Relaxed structures from a DFT study of Mo on Hf's site in free-standing monolayer 1T-HfS2

They can include metastable forms and reference structures, such as a clean host or a free molecule. Learned potentials proposed many of the starting structures, and made any amorphous part.

A slab (Hf35MoS72, charge +2), relaxed in r2SCAN+rVV10:
108
Lattice="21.7999 0 0 -10.8999 18.8793 0 0 0 19" pbc="T T F"
S 5.468 1.081 8.016
S 16.342 1.079 8.037
S -0.011 4.17 8.035
S 3.67 4.197 8.017
S 18.137 4.184 8.036
S 9.101 13.608 8.026
S 12.694 13.61 8.024
S -7.29 16.789 8.022
S 7.286 16.799 8.046
S 1.657 0.964 8.143
S 9.082 1.059 8.083
S 12.725 1.059 8.089
S 7.274 4.199 8.092
S 10.903 4.2 8.108
S 14.532 4.196 8.103
S -1.821 7.33 8.068
S 1.819 7.333 8.064
S 5.458 7.335 8.083
S 9.09 7.34 8.106
S 12.714 7.339 8.108
S 16.345 7.33 8.088
S -3.639 10.485 8.07
S 0 10.487 8.063
S 3.638 10.487 8.072
S 7.278 10.489 8.086
S 10.9 10.484 8.096
S 14.522 10.487 8.084
S -5.461 13.637 8.061
S -1.818 13.636 8.061
S 1.819 13.637 8.065
S 5.46 13.639 8.069
S -3.64 16.789 8.059
S 0.001 16.788 8.072
S 3.641 16.79 8.072
S 20.148 0.946 8.171
S 10.886 16.972 8.159
Hf 3.679 0.057 9.35
Hf 18.097 0.052 9.391
Hf 1.894 3.165 9.353
Hf 19.91 3.172 9.389
Hf 9.098 15.648 9.374
Hf 12.695 15.664 9.367
Hf 9.093 3.148 9.54
Hf 12.705 3.15 9.547
Hf 5.488 3.167 9.531
Hf -3.631 6.325 9.516
Hf 0.005 6.285 9.495
Hf 3.63 6.32 9.511
Hf 7.273 6.301 9.539
Hf 14.525 6.302 9.545
Hf -5.447 9.444 9.506
Hf -1.809 9.444 9.496
Hf 1.809 9.444 9.497
Hf 5.446 9.439 9.506
Hf 9.08 9.429 9.542
Hf 12.721 9.43 9.541
Hf 10.902 12.542 9.541
Hf -7.241 12.579 9.508
Hf -3.628 12.592 9.494
Hf -0.002 12.586 9.505
Hf 3.624 12.589 9.499
Hf 7.238 12.569 9.517
Hf -5.459 15.741 9.487
Hf -1.819 15.725 9.495
Hf 1.814 15.723 9.5
Hf 5.454 15.732 9.5
Hf -3.616 18.863 9.508
Hf -0.006 18.875 9.508
Hf 3.602 18.862 9.521
Hf 16.311 3.171 9.554
Hf 10.899 6.293 9.559
Mo 10.858 18.877 9.905
S 0.012 2.025 10.917
S 3.597 2.077 10.882
S 18.199 2.078 10.908
S -1.805 5.179 10.912
S 1.812 5.177 10.897
S -3.625 8.385 10.947
S 0 8.371 10.931
S 3.625 8.384 10.945
S -5.453 11.55 10.943
S -1.821 11.537 10.934
S 1.817 11.535 10.936
S 5.45 11.547 10.948
S -7.322 14.728 10.899
S -3.654 14.695 10.926
S -0.003 14.687 10.936
S 3.648 14.692 10.935
S 7.318 14.721 10.909
S 10.9 14.724 10.894
S -1.829 17.827 10.943
S -9.151 17.876 10.893
S -5.516 17.859 10.892
S 5.508 17.853 10.917
S 9.139 17.855 10.946
S 7.25 2.083 10.953
S 10.898 2.084 10.969
S 14.545 2.082 10.965
S 5.431 5.237 10.953
S 9.076 5.24 10.98
S 12.723 5.241 10.984
S 16.371 5.242 10.964
S 7.255 8.397 10.966
S 10.901 8.399 10.981
S 14.546 8.4 10.968
S 9.078 11.556 10.958
S 12.724 11.559 10.957
S 1.825 17.825 10.951

A slab (Hf35MoS72, net moment 2 μB), relaxed in r2SCAN+rVV10:
108
Lattice="21.7999 0 0 -10.8999 18.8793 0 0 0 19" pbc="T T F"
S 1.77 1.021 8.022
S 5.445 1.049 8.04
S -0.017 4.183 8.048
S 3.629 4.19 8.041
S -7.287 16.773 8.046
S 9.084 1.049 8.062
S 12.727 1.047 8.073
S 16.379 1.036 8.093
S 20.043 1.003 8.095
S 7.266 4.195 8.057
S 10.905 4.196 8.069
S 14.543 4.191 8.076
S 18.181 4.172 8.072
S -1.818 7.333 8.065
S 1.813 7.338 8.056
S 5.45 7.343 8.062
S 9.086 7.345 8.068
S 12.721 7.344 8.075
S 16.354 7.336 8.071
S -3.637 10.486 8.064
S 0 10.486 8.061
S 3.635 10.491 8.064
S 7.27 10.498 8.072
S 10.901 10.499 8.074
S 14.53 10.496 8.07
S -5.458 13.638 8.062
S -1.818 13.637 8.06
S 1.821 13.638 8.067
S 5.458 13.648 8.076
S 9.086 13.667 8.092
S 12.702 13.662 8.069
S -3.637 16.782 8.054
S 0.004 16.782 8.064
S 3.648 16.783 8.077
S 7.294 16.797 8.095
S 10.888 16.858 8.093
Hf 3.585 0.01 9.443
Hf 1.799 3.099 9.447
Hf 7.251 0.002 9.491
Hf 10.901 0.001 9.501
Hf 14.551 0.001 9.513
Hf -1.804 3.127 9.507
Hf 5.439 3.141 9.478
Hf 9.08 3.143 9.496
Hf 12.719 3.143 9.506
Hf 16.357 3.134 9.511
Hf -3.628 6.285 9.504
Hf 0.01 6.281 9.496
Hf 3.626 6.277 9.491
Hf 7.262 6.292 9.496
Hf 10.9 6.293 9.507
Hf 14.536 6.29 9.512
Hf -5.449 9.439 9.504
Hf -1.814 9.436 9.496
Hf 1.819 9.436 9.498
Hf 5.45 9.439 9.501
Hf 9.081 9.443 9.505
Hf 12.714 9.444 9.511
Hf -7.269 12.591 9.501
Hf -3.635 12.591 9.493
Hf 0.001 12.587 9.496
Hf 3.638 12.587 9.505
Hf 7.274 12.601 9.51
Hf 10.89 12.599 9.51
Hf -9.09 15.748 9.504
Hf -5.454 15.749 9.492
Hf -1.817 15.737 9.497
Hf 1.82 15.737 9.505
Hf 5.459 15.739 9.523
Mo 10.902 18.872 9.496
Hf 9.097 15.779 9.56
Hf 7.315 18.871 9.558
S 0.013 2.02 10.909
S 3.608 2.082 10.906
S 7.253 2.097 10.925
S 10.897 2.098 10.938
S 14.538 2.098 10.949
S -1.802 5.221 10.937
S 1.816 5.212 10.912
S 5.443 5.232 10.925
S 9.079 5.242 10.935
S 12.718 5.243 10.944
S 16.358 5.241 10.943
S -3.629 8.385 10.937
S 0 8.381 10.931
S 3.631 8.381 10.93
S 7.265 8.388 10.938
S 10.899 8.393 10.943
S 14.537 8.394 10.942
S -5.454 11.546 10.935
S -1.82 11.537 10.93
S 1.815 11.535 10.934
S 5.451 11.537 10.939
S 9.086 11.542 10.947
S 12.718 11.547 10.941
S -7.28 14.71 10.935
S -3.642 14.69 10.928
S -0.003 14.684 10.934
S 3.635 14.685 10.945
S -5.478 17.844 10.909
S -1.826 17.833 10.929
S 1.817 17.831 10.94
S -9.144 17.881 10.909
S 18.187 2.104 10.959
S 7.27 14.688 10.962
S 10.917 14.698 10.957
S 5.457 17.831 10.962
S 9.132 17.857 10.978

A slab (Hf35MoS72, charge +1, net moment 1 μB), relaxed in r2SCAN+rVV10:
108
Lattice="21.7999 0 0 -10.8999 18.8793 0 0 0 19" pbc="T T F"
S 5.452 1.082 8.019
S 16.35 1.054 8.042
S 18.163 4.193 8.042
S -5.463 13.63 8.047
S 12.689 13.618 8.019
S -7.29 16.795 8.031
S -3.635 16.796 8.047
S 1.692 0.97 8.12
S 20.085 0.99 8.097
S 9.072 1.061 8.07
S 12.717 1.054 8.07
S 0.019 4.177 8.052
S 3.624 4.18 8.077
S 7.261 4.201 8.09
S 10.892 4.202 8.088
S 14.527 4.199 8.07
S -1.816 7.331 8.065
S 1.811 7.333 8.073
S 5.448 7.339 8.087
S 9.079 7.344 8.095
S 12.707 7.346 8.088
S 16.346 7.339 8.07
S -3.639 10.483 8.06
S 0 10.485 8.063
S 3.634 10.488 8.075
S 7.269 10.492 8.087
S 10.893 10.491 8.09
S 14.517 10.492 8.07
S -1.818 13.636 8.05
S 1.82 13.637 8.063
S 5.455 13.644 8.073
S 9.092 13.651 8.078
S 0.002 16.789 8.06
S 3.643 16.787 8.065
S 7.292 16.775 8.053
S 10.906 16.93 8.12
Hf 18.201 0.034 9.42
Hf 3.714 0.051 9.382
Hf 19.971 3.099 9.42
Hf 12.713 15.638 9.383
Hf 10.92 0.004 9.497
Hf 1.803 3.132 9.502
Hf 12.718 3.147 9.513
Hf 16.348 3.148 9.497
Hf 5.454 3.186 9.53
Hf 9.087 3.154 9.53
Hf -3.621 6.279 9.509
Hf -0.014 6.278 9.51
Hf 3.616 6.297 9.504
Hf 7.266 6.305 9.529
Hf 10.903 6.292 9.535
Hf 14.534 6.291 9.513
Hf -1.815 9.435 9.495
Hf 1.811 9.437 9.506
Hf 5.44 9.446 9.516
Hf 9.073 9.435 9.529
Hf 12.712 9.433 9.529
Hf 16.357 9.42 9.497
Hf -7.246 12.555 9.504
Hf -3.625 12.585 9.481
Hf 0.005 12.583 9.497
Hf 3.633 12.592 9.506
Hf 7.254 12.599 9.504
Hf 10.868 12.563 9.531
Hf -5.446 15.731 9.459
Hf -1.811 15.726 9.481
Hf 1.821 15.733 9.495
Hf 5.455 15.753 9.509
Hf 9.088 15.751 9.503
Hf -3.595 18.877 9.504
Hf 3.651 18.876 9.51
Mo -10.72 18.773 9.732
S -0.02 2.014 10.91
S 3.62 2.051 10.918
S 7.252 2.086 10.943
S 10.901 2.091 10.948
S 14.545 2.097 10.938
S 18.181 2.089 10.905
S -1.816 5.202 10.918
S 1.804 5.212 10.943
S 16.357 5.235 10.938
S -3.635 8.39 10.935
S -0.007 8.381 10.937
S 3.623 8.384 10.948
S 14.54 8.394 10.948
S -1.825 11.541 10.927
S 1.812 11.54 10.938
S 5.45 11.55 10.947
S -5.454 11.552 10.932
S 12.72 11.556 10.943
S -7.304 14.725 10.895
S -3.653 14.695 10.911
S -0.007 14.689 10.927
S 3.638 14.695 10.937
S 7.288 14.711 10.944
S 10.933 14.718 10.918
S -5.504 17.843 10.894
S -1.832 17.827 10.933
S 1.817 17.832 10.936
S 5.487 17.851 10.918
S 9.145 17.889 10.911
S 5.432 5.243 10.961
S 9.076 5.244 10.966
S 12.722 5.242 10.957
S 7.257 8.397 10.964
S 10.897 8.398 10.966
S 9.076 11.554 10.961
S -9.112 17.848 10.981

A slab (Hf35MoS72, charge +2), relaxed in HSE06:
108
Lattice="21.8967 0 0 -10.9484 18.9631 0 0 0 19" pbc="T T F"
S 5.489 1.088 8.025
S 16.413 1.087 8.022
S -0.004 4.178 8.035
S 3.688 4.21 8.023
S 18.215 4.204 8.025
S 0 10.53 8.043
S -1.83 13.698 8.045
S 1.828 13.698 8.043
S 9.148 13.667 8.024
S 12.748 13.671 8.029
S -7.332 16.871 8.037
S 7.33 16.875 8.039
S 9.117 1.066 8.083
S 12.78 1.066 8.08
S 7.305 4.217 8.1
S 10.948 4.221 8.11
S 14.593 4.217 8.097
S -1.828 7.357 8.055
S 1.829 7.358 8.055
S 5.483 7.363 8.082
S 9.129 7.372 8.11
S 12.767 7.372 8.11
S 16.416 7.362 8.081
S -3.658 10.531 8.057
S 3.658 10.53 8.056
S 7.314 10.534 8.082
S 10.948 10.53 8.101
S 14.583 10.536 8.084
S -5.492 13.701 8.059
S 5.491 13.7 8.055
S -3.663 16.868 8.058
S -0.001 16.865 8.057
S 3.661 16.868 8.055
S 1.638 0.947 8.187
S 20.264 0.937 8.198
S 10.943 17.077 8.197
Hf 3.704 0.063 9.36
Hf 18.176 0.06 9.368
Hf 1.909 3.18 9.357
Hf 19.99 3.185 9.371
Hf 9.142 15.711 9.365
Hf 12.75 15.723 9.372
Hf 5.516 3.184 9.541
Hf 9.135 3.163 9.54
Hf 12.761 3.164 9.538
Hf 16.379 3.187 9.541
Hf 0.003 6.31 9.481
Hf 3.647 6.349 9.507
Hf 7.307 6.329 9.54
Hf 14.589 6.33 9.538
Hf -3.647 6.353 9.503
Hf -5.471 9.485 9.494
Hf -1.817 9.485 9.475
Hf 1.817 9.485 9.476
Hf 5.47 9.481 9.494
Hf 9.121 9.469 9.541
Hf 12.777 9.47 9.54
Hf -7.272 12.631 9.508
Hf -3.643 12.648 9.477
Hf -0.002 12.642 9.479
Hf 3.641 12.645 9.475
Hf 7.27 12.624 9.507
Hf 10.95 12.592 9.545
Hf -5.484 15.811 9.485
Hf -1.827 15.794 9.478
Hf 1.823 15.793 9.475
Hf 5.48 15.805 9.481
Hf -3.629 18.947 9.509
Hf 3.618 18.946 9.504
Hf -0.004 18.96 9.494
Hf 10.948 6.321 9.56
Mo 10.927 18.958 9.957
S 0.006 2.021 10.926
S 3.615 2.089 10.886
S 14.611 2.088 10.949
S 18.276 2.088 10.888
S -1.814 5.199 10.893
S 1.816 5.2 10.889
S 16.446 5.265 10.95
S -3.637 8.424 10.928
S 0 8.409 10.907
S 3.637 8.426 10.929
S -5.471 11.6 10.931
S -1.825 11.587 10.908
S 1.825 11.588 10.908
S 5.47 11.601 10.929
S 0 14.749 10.909
S -7.354 14.793 10.896
S -3.666 14.758 10.91
S 3.665 14.758 10.907
S 7.351 14.79 10.893
S 10.945 14.786 10.89
S -5.538 17.937 10.893
S -1.832 17.901 10.93
S 1.834 17.9 10.928
S 5.536 17.934 10.893
S 9.192 17.947 10.941
S -9.202 17.959 10.923
S 7.286 2.09 10.953
S 10.949 2.089 10.958
S 5.452 5.265 10.952
S 9.117 5.263 10.977
S 12.782 5.263 10.976
S 7.283 8.437 10.959
S 10.949 8.437 10.978
S 14.614 8.436 10.958
S 9.113 11.608 10.952
S 12.782 11.609 10.954

A slab (Hf35MoS72, charge +1, net moment 1 μB), relaxed in HSE06:
108
Lattice="21.8967 0 0 -10.9484 18.9631 0 0 0 19" pbc="T T F"
S 5.48 1.088 8.008
S 16.425 1.056 8.037
S 18.247 4.21 8.038
S -5.488 13.692 8.045
S -1.825 13.696 8.048
S 12.746 13.673 8.009
S -7.327 16.872 8.031
S -3.653 16.87 8.045
S 1.683 0.964 8.135
S 20.188 0.987 8.101
S 9.115 1.062 8.063
S 12.778 1.055 8.064
S 0.023 4.194 8.052
S 3.64 4.195 8.072
S 7.295 4.217 8.078
S 10.944 4.218 8.077
S 14.595 4.216 8.062
S -1.822 7.363 8.063
S 1.819 7.364 8.067
S 5.471 7.37 8.075
S 9.122 7.375 8.08
S 12.768 7.376 8.077
S 16.424 7.37 8.065
S -3.653 10.53 8.057
S 0 10.531 8.06
S 3.649 10.535 8.067
S 7.302 10.54 8.076
S 10.944 10.537 8.078
S 14.587 10.538 8.064
S 1.828 13.697 8.059
S 5.48 13.706 8.067
S 9.135 13.713 8.072
S 7.328 16.846 8.052
S 0.003 16.861 8.057
S 3.661 16.86 8.062
S 10.955 17.023 8.135
Hf 18.29 0.035 9.411
Hf 3.74 0.059 9.365
Hf 20.063 3.106 9.411
Hf 12.767 15.695 9.365
Hf 10.971 0.003 9.488
Hf 1.816 3.151 9.5
Hf 5.483 3.202 9.52
Hf 9.13 3.167 9.514
Hf 12.778 3.16 9.501
Hf 16.423 3.16 9.485
Hf -3.635 6.304 9.502
Hf -0.014 6.305 9.504
Hf 3.634 6.328 9.492
Hf 7.301 6.332 9.511
Hf 10.954 6.318 9.517
Hf 14.601 6.317 9.501
Hf -1.822 9.477 9.49
Hf 1.82 9.478 9.496
Hf 5.465 9.486 9.499
Hf 9.115 9.474 9.511
Hf 12.771 9.472 9.514
Hf 16.432 9.46 9.489
Hf -7.275 12.607 9.497
Hf -3.64 12.641 9.475
Hf 0.006 12.639 9.49
Hf 3.65 12.648 9.496
Hf 10.916 12.613 9.52
Hf 7.285 12.652 9.492
Hf -5.472 15.801 9.454
Hf -1.819 15.795 9.474
Hf 1.83 15.802 9.49
Hf 5.481 15.823 9.503
Hf 9.127 15.814 9.501
Hf -3.607 18.96 9.496
Hf 3.671 18.959 9.502
Mo -10.75 18.849 9.751
S -0.014 2.012 10.899
S 3.645 2.061 10.904
S 7.288 2.096 10.927
S 10.951 2.101 10.932
S 14.611 2.106 10.924
S 18.263 2.098 10.893
S -1.822 5.221 10.907
S 1.817 5.237 10.934
S 5.46 5.269 10.943
S 9.119 5.267 10.945
S 12.778 5.264 10.938
S 16.43 5.257 10.924
S -3.65 8.425 10.925
S -0.004 8.419 10.926
S 3.643 8.421 10.931
S 7.291 8.432 10.943
S 10.946 8.432 10.945
S 14.604 8.429 10.932
S -5.477 11.602 10.922
S -1.832 11.592 10.916
S 1.822 11.59 10.925
S 5.476 11.598 10.931
S 9.116 11.6 10.944
S 12.777 11.603 10.928
S -7.342 14.792 10.881
S -3.67 14.761 10.901
S -0.007 14.754 10.916
S 3.655 14.757 10.925
S 7.321 14.771 10.934
S 10.986 14.776 10.904
S -5.532 17.926 10.881
S -1.837 17.906 10.921
S 1.827 17.911 10.924
S 5.516 17.93 10.906
S 9.199 17.969 10.898
S -9.166 17.935 10.992

A slab (Hf35MoS72, net moment 2 μB), relaxed in HSE06:
108
Lattice="21.8967 0 0 -10.9484 18.9631 0 0 0 19" pbc="T T F"
S 1.773 1.022 8.034
S 5.469 1.053 8.043
S 3.645 4.209 8.043
S 16.452 1.039 8.094
S 20.139 1.002 8.106
S 9.124 1.052 8.064
S 12.783 1.051 8.075
S -0.016 4.2 8.054
S 7.3 4.214 8.057
S 10.954 4.214 8.069
S 14.608 4.209 8.076
S 18.265 4.189 8.075
S -1.825 7.365 8.068
S 1.821 7.37 8.059
S 5.473 7.375 8.063
S 9.127 7.378 8.068
S 12.778 7.377 8.075
S 16.428 7.368 8.073
S -3.653 10.533 8.067
S 0 10.533 8.064
S 3.65 10.537 8.066
S 7.301 10.544 8.072
S 10.949 10.546 8.074
S 14.595 10.544 8.072
S -5.483 13.701 8.067
S -1.827 13.697 8.064
S 1.828 13.698 8.07
S 5.48 13.707 8.078
S 9.125 13.728 8.092
S 12.759 13.725 8.073
S -7.319 16.849 8.053
S -3.654 16.856 8.059
S 0.003 16.856 8.068
S 3.662 16.857 8.079
S 7.322 16.869 8.097
S 10.935 16.942 8.103
Hf 3.604 0.012 9.446
Hf 1.809 3.115 9.449
Hf 7.284 0.002 9.491
Hf 10.949 0.001 9.5
Hf 14.614 0 9.51
Hf -1.809 3.137 9.509
Hf 16.431 3.148 9.506
Hf 5.465 3.156 9.476
Hf 9.121 3.158 9.493
Hf 12.776 3.157 9.503
Hf -3.643 6.311 9.502
Hf 0.009 6.308 9.497
Hf 3.642 6.306 9.489
Hf 7.295 6.32 9.492
Hf 10.949 6.321 9.502
Hf 14.601 6.317 9.508
Hf -5.473 9.48 9.502
Hf -1.823 9.477 9.495
Hf 1.827 9.477 9.497
Hf 5.474 9.481 9.498
Hf 9.122 9.485 9.501
Hf 12.771 9.486 9.507
Hf -7.303 12.649 9.501
Hf -3.652 12.647 9.495
Hf 0 12.642 9.497
Hf 3.653 12.642 9.504
Hf 7.306 12.655 9.506
Hf 10.938 12.655 9.506
Hf -9.132 15.82 9.507
Hf -5.479 15.818 9.495
Hf -1.826 15.806 9.498
Hf 1.827 15.806 9.505
Hf 5.481 15.807 9.521
Mo 10.95 18.953 9.494
Hf 9.132 15.847 9.557
Hf 7.344 18.952 9.556
S 0.016 2.02 10.9
S 3.629 2.094 10.903
S 7.286 2.108 10.919
S 10.945 2.108 10.932
S 14.603 2.107 10.942
S -1.81 5.244 10.934
S 1.825 5.236 10.909
S 5.468 5.256 10.919
S 9.12 5.266 10.928
S 12.774 5.267 10.937
S 16.431 5.263 10.936
S -3.646 8.421 10.931
S 0.001 8.419 10.927
S 3.648 8.418 10.924
S 7.298 8.425 10.93
S 10.947 8.43 10.936
S 14.601 8.43 10.936
S -5.48 11.597 10.931
S -1.828 11.587 10.926
S 1.823 11.585 10.93
S 5.475 11.588 10.933
S 9.125 11.593 10.94
S 12.773 11.599 10.935
S -0.004 14.749 10.931
S 3.649 14.748 10.94
S -7.314 14.776 10.933
S -3.658 14.755 10.926
S -5.501 17.925 10.908
S -1.834 17.913 10.925
S 1.824 17.91 10.935
S -9.192 17.968 10.902
S 18.266 2.111 10.953
S 7.3 14.752 10.956
S 10.962 14.763 10.95
S 5.479 17.909 10.957
S 9.176 17.938 10.966

A slab (Hf35MoS72, charge -1, net moment 3 μB), relaxed in r2SCAN+rVV10:
108
Lattice="21.7999 0 0 -10.8999 18.8793 0 0 0 19" pbc="T T F"
S 1.789 1.031 8.042
S 20.012 1.03 8.041
S 10.9 16.812 8.047
S 5.437 1.042 8.069
S 9.081 1.047 8.075
S 12.719 1.046 8.074
S 16.363 1.041 8.067
S 0.001 4.183 8.053
S 3.623 4.188 8.066
S 7.265 4.196 8.072
S 10.899 4.197 8.078
S 14.534 4.194 8.067
S 18.178 4.186 8.062
S -1.811 7.338 8.064
S 1.813 7.338 8.068
S 5.449 7.342 8.077
S 9.083 7.344 8.082
S 12.715 7.344 8.079
S 16.351 7.341 8.07
S -3.633 10.491 8.07
S 0.002 10.488 8.072
S 3.635 10.49 8.076
S 7.268 10.493 8.083
S 10.899 10.492 8.078
S 14.531 10.493 8.077
S -5.453 13.643 8.075
S -1.818 13.637 8.075
S 1.82 13.636 8.077
S 5.453 13.642 8.079
S 9.084 13.648 8.077
S 12.714 13.649 8.076
S -7.277 16.786 8.064
S -3.641 16.779 8.074
S 0.001 16.78 8.075
S 3.641 16.778 8.075
S 7.277 16.785 8.064
Mo 0.001 0 9.5
Hf 3.549 -0.001 9.502
Hf 7.236 0 9.507
Hf 10.9 0 9.51
Hf 14.563 0 9.506
Hf 18.247 0.002 9.499
Hf -1.776 3.075 9.494
Hf 1.775 3.076 9.497
Hf 5.425 3.132 9.49
Hf 9.075 3.141 9.508
Hf 12.724 3.141 9.507
Hf 16.373 3.135 9.486
Hf -3.617 6.267 9.498
Hf 0.001 6.266 9.51
Hf 3.619 6.267 9.504
Hf 7.257 6.289 9.511
Hf 10.9 6.293 9.516
Hf 14.542 6.29 9.505
Hf -5.45 9.44 9.506
Hf -1.818 9.43 9.505
Hf 1.818 9.43 9.509
Hf 5.45 9.44 9.515
Hf 9.082 9.449 9.516
Hf 12.718 9.45 9.513
Hf -7.282 12.613 9.511
Hf -3.643 12.59 9.511
Hf 0 12.586 9.51
Hf 3.643 12.59 9.516
Hf 7.283 12.613 9.515
Hf 10.899 12.613 9.5
Hf -5.474 15.747 9.521
Hf -1.824 15.739 9.513
Hf 1.824 15.739 9.514
Hf 5.473 15.747 9.523
Hf -9.125 15.803 9.506
Hf 9.124 15.806 9.507
S 3.62 2.092 10.942
S 7.256 2.099 10.941
S 10.901 2.099 10.946
S 14.545 2.1 10.939
S 18.18 2.092 10.938
S -1.815 5.227 10.93
S 1.813 5.227 10.933
S 5.444 5.235 10.941
S 9.08 5.242 10.948
S 12.721 5.242 10.946
S 16.356 5.235 10.936
S -3.632 8.384 10.936
S -0.001 8.383 10.94
S 3.631 8.384 10.942
S 14.535 8.389 10.946
S -5.453 11.538 10.942
S -1.818 11.534 10.941
S 1.816 11.535 10.945
S 5.454 11.539 10.949
S 12.712 11.544 10.948
S -7.28 14.694 10.943
S -3.638 14.686 10.947
S 0 14.685 10.945
S 7.281 14.696 10.945
S -5.466 17.839 10.94
S -1.822 17.834 10.943
S 1.822 17.835 10.943
S 5.467 17.84 10.94
S -0.001 2.066 10.953
S 7.266 8.389 10.952
S 10.901 8.393 10.952
S 9.089 11.545 10.951
S 3.638 14.687 10.95
S 10.9 14.7 10.951
S -9.112 17.849 10.959
S 9.112 17.85 10.958

A slab (Hf35MoS72, charge -1, net moment 3 μB), relaxed in HSE06:
108
Lattice="21.8967 0 0 -10.9484 18.9631 0 0 0 19" pbc="T T F"
S 10.948 4.209 8.049
S 9.12 7.375 8.045
S 12.778 7.375 8.048
S 10.95 10.542 8.045
S 1.796 1.038 8.059
S 5.46 1.044 8.069
S 9.119 1.045 8.063
S 12.776 1.046 8.062
S 16.437 1.046 8.067
S 20.102 1.039 8.058
S 0 4.206 8.074
S 3.633 4.206 8.071
S 7.292 4.209 8.052
S 14.605 4.21 8.053
S 18.264 4.207 8.072
S -1.816 7.371 8.083
S 1.815 7.371 8.08
S 5.463 7.374 8.061
S 16.434 7.375 8.067
S -3.643 10.538 8.078
S -0.001 10.534 8.085
S 3.641 10.537 8.072
S 7.292 10.542 8.055
S 14.605 10.542 8.062
S -5.471 13.705 8.076
S -1.825 13.695 8.083
S 1.823 13.696 8.08
S 5.471 13.705 8.069
S 9.123 13.714 8.059
S 12.776 13.714 8.062
S -7.306 16.862 8.067
S -3.656 16.851 8.077
S -0.001 16.85 8.074
S 3.655 16.852 8.072
S 7.307 16.863 8.063
S 10.949 16.892 8.053
Mo 0 0 9.504
Hf 3.567 0 9.505
Hf 7.268 0 9.501
Hf 10.948 0 9.497
Hf 14.628 0 9.498
Hf 18.33 0 9.502
Hf -1.783 3.088 9.508
Hf 1.783 3.089 9.508
Hf 5.451 3.147 9.481
Hf 16.445 3.148 9.482
Hf 9.116 3.155 9.481
Hf 12.78 3.155 9.482
Hf -3.634 6.294 9.505
Hf 0 6.295 9.529
Hf 3.634 6.295 9.502
Hf 7.29 6.318 9.479
Hf 10.948 6.321 9.474
Hf 14.606 6.318 9.483
Hf -5.474 9.482 9.5
Hf -1.826 9.473 9.519
Hf 1.826 9.472 9.515
Hf 5.474 9.482 9.493
Hf 9.122 9.491 9.473
Hf 12.774 9.491 9.477
Hf -3.658 12.646 9.516
Hf 0 12.642 9.517
Hf 3.658 12.646 9.509
Hf -7.314 12.669 9.497
Hf 7.314 12.669 9.49
Hf 10.948 12.669 9.471
Hf -5.497 15.816 9.522
Hf -1.832 15.809 9.514
Hf 1.832 15.809 9.511
Hf 5.497 15.816 9.515
Hf -9.165 15.875 9.5
Hf 9.164 15.875 9.497
S 3.644 2.103 10.94
S 7.295 2.114 10.923
S 10.948 2.114 10.92
S 14.601 2.112 10.923
S 18.252 2.101 10.939
S -1.827 5.252 10.941
S 1.828 5.253 10.94
S 5.479 5.261 10.923
S 9.124 5.269 10.91
S 12.771 5.268 10.911
S 16.418 5.26 10.926
S -3.656 8.423 10.938
S 0.001 8.425 10.95
S 3.657 8.424 10.933
S 7.306 8.427 10.915
S 10.947 8.429 10.907
S 14.59 8.426 10.92
S -5.484 11.588 10.934
S -1.827 11.589 10.947
S 1.83 11.589 10.944
S 5.484 11.588 10.927
S 9.131 11.59 10.913
S 12.763 11.59 10.917
S -7.314 14.755 10.933
S -3.654 14.753 10.946
S 0.001 14.753 10.944
S 3.655 14.752 10.94
S 7.313 14.754 10.927
S 10.947 14.755 10.931
S -5.486 17.919 10.936
S -1.827 17.918 10.934
S 1.828 17.917 10.932
S 5.486 17.917 10.932
S 9.151 17.924 10.949
S 0 2.072 10.955
S -9.153 17.924 10.951
